Relaxed surfaces of Y5Zr3N8 (R-3m)

Miller indices refer to the conventional cell with roughly a = 6.8 Å, c = 16.6 Å. A slab's termination, or an adsorbate's site, needn't be the most stable one. Unless it was free, the lattice is the bulk crystal's, which may come from another functional.

A (01-12) slab (16 N, 10 Y and 6 Zr atoms), relaxed in r2SCAN with the first 16 atoms held:
32
Lattice="6.7187 0 0 0 6.7447 0 0 0 22.5672" pbc="T T F"
N 3.359 0.143 6.519
N 0 0.153 6.468
N 0 3.298 6.462
N 3.359 3.296 6.468
Y 1.684 5.106 6.501
Y 5.034 5.106 6.501
Zr 1.685 1.723 6.628
Zr 5.034 1.723 6.628
Y 0 0.052 8.838
Zr 3.359 0.052 8.838
N 1.728 1.689 8.769
N 4.99 1.689 8.769
Y 0 3.424 8.838
Y 3.359 3.424 8.838
N 1.728 5.16 8.907
N 4.99 5.16 8.907
Y 1.695 1.735 11.195
Y 5.023 1.735 11.195
Zr 1.705 5.146 11.199
Zr 5.014 5.146 11.199
N 3.359 6.733 11.235
N 0 3.509 11.303
N 3.359 3.54 11.268
N 0 6.722 11.267
Zr 0 3.454 13.388
Y 3.359 0.068 13.54
N 1.622 5.079 13.495
N 5.097 5.079 13.495
Y 0 0.076 13.6
N 1.614 1.832 13.573
N 5.105 1.832 13.573
Y 3.359 3.451 13.604

A (01-12) slab with O added as an adsorbate (16 N, 1 O, 10 Y and 6 Zr atoms), relaxed in r2SCAN with the first 16 atoms held:
33
Lattice="6.7187 0 0 0 6.7447 0 0 0 22.5672" pbc="T T F"
Y 0 0.074 6.472
N 1.614 1.826 6.493
N 5.105 1.826 6.493
Y 3.359 3.445 6.47
Y 3.359 0.06 6.568
N 1.624 5.076 6.576
N 5.095 5.076 6.576
Zr 0 3.452 6.675
Y 1.68 1.751 8.849
Y 5.039 1.751 8.849
N 0 3.52 8.791
N 3.359 3.535 8.849
Zr 1.68 5.124 8.849
Zr 5.039 5.124 8.849
N 0 6.712 8.849
N 3.359 6.727 8.907
Y 3.359 3.462 11.242
N 1.748 5.162 11.173
N 4.971 5.162 11.173
Zr 3.36 6.714 11.236
N 1.687 1.699 11.333
N 5.032 1.699 11.333
Y 0 3.489 11.266
Y 0 6.736 11.284
N 3.36 0.226 13.37
Zr 1.69 1.718 13.445
Zr 5.028 1.718 13.445
N 3.36 3.147 13.5
N 0.001 3.269 13.636
N 0.001 0.166 13.658
Y 1.799 5.097 14.038
Y 4.922 5.097 14.037
O 3.361 5.144 15.388

A (01-12) slab with O added as an adsorbate (16 N, 1 O, 10 Y and 6 Zr atoms), relaxed in r2SCAN with the first 16 atoms held:
33
Lattice="6.7187 0 0 0 6.7447 0 0 0 22.5672" pbc="T T F"
N 3.359 0.143 6.519
N 0 0.153 6.468
N 0 3.298 6.462
N 3.359 3.296 6.468
Y 1.684 5.106 6.501
Y 5.034 5.106 6.501
Zr 1.685 1.723 6.628
Zr 5.034 1.723 6.628
Y 0 0.052 8.838
Zr 3.359 0.052 8.838
N 1.728 1.689 8.769
N 4.99 1.689 8.769
Y 0 3.424 8.838
Y 3.359 3.424 8.838
N 1.728 5.16 8.907
N 4.99 5.16 8.907
N 3.359 3.554 11.223
N 3.359 6.708 11.203
N 0 0.011 11.258
Y 1.727 1.737 11.285
Y 4.991 1.737 11.285
N 0 3.472 11.283
Zr 1.732 5.132 11.257
Zr 4.986 5.132 11.257
N 1.509 5.046 13.333
N 5.209 5.046 13.333
Zr 0 3.444 13.397
Y 0 0.08 13.645
N 1.594 1.843 13.613
N 5.124 1.843 13.613
Y 3.359 0.005 13.93
Y 3.359 3.608 14
O 3.359 5.27 15.335

A (01-12) slab with O added as an adsorbate (16 N, 1 O, 10 Y and 6 Zr atoms), relaxed in r2SCAN with the first 16 atoms held:
33
Lattice="6.7187 0 0 0 6.7447 0 0 0 22.5672" pbc="T T F"
N 3.359 0.143 6.519
N 0 0.153 6.468
N 0 3.298 6.462
N 3.359 3.296 6.468
Y 1.684 5.106 6.501
Y 5.034 5.106 6.501
Zr 1.685 1.723 6.628
Zr 5.034 1.723 6.628
Y 0 0.052 8.838
Zr 3.359 0.052 8.838
N 1.728 1.689 8.769
N 4.99 1.689 8.769
Y 0 3.424 8.838
Y 3.359 3.424 8.838
N 1.728 5.16 8.907
N 4.99 5.16 8.907
N 3.359 0.019 11.179
Y 1.652 1.744 11.271
Y 5.066 1.744 11.271
N 0 3.521 11.297
N 3.359 3.502 11.267
Zr 1.656 5.125 11.257
Zr 5.062 5.125 11.258
N 0 6.695 11.255
N 1.796 5.175 13.326
N 4.922 5.176 13.326
Y 3.359 0.106 13.543
N 1.612 1.819 13.625
N 5.106 1.819 13.625
Y 3.359 3.486 13.648
Zr 0 3.382 13.732
Y 0 6.564 13.915
O 0 4.607 15.198

A (01-12) slab (16 N, 10 Y and 6 Zr atoms), relaxed in r2SCAN with the first 16 atoms held:
32
Lattice="6.7187 0 0 0 6.7447 0 0 0 22.5672" pbc="T T F"
Y 0 0.074 6.472
N 1.614 1.826 6.493
N 5.105 1.826 6.493
Y 3.359 3.445 6.47
Y 3.359 0.06 6.568
N 1.624 5.076 6.576
N 5.095 5.076 6.576
Zr 0 3.452 6.675
Y 1.68 1.751 8.849
Y 5.039 1.751 8.849
N 0 3.52 8.791
N 3.359 3.535 8.849
Zr 1.68 5.124 8.849
Zr 5.039 5.124 8.849
N 0 6.712 8.849
N 3.359 6.727 8.907
Y 0 0.032 11.211
Y 3.359 3.442 11.212
Y 0 3.468 11.207
Zr 3.36 6.738 11.207
N 1.728 5.154 11.252
N 4.991 5.154 11.252
N 1.717 1.696 11.357
N 5.002 1.696 11.357
Zr 1.684 1.722 13.449
Zr 5.034 1.722 13.449
N 0.001 0.15 13.612
N 3.36 0.143 13.555
N 0.001 3.295 13.607
N 3.36 3.294 13.612
Y 1.686 5.105 13.602
Y 5.035 5.105 13.602
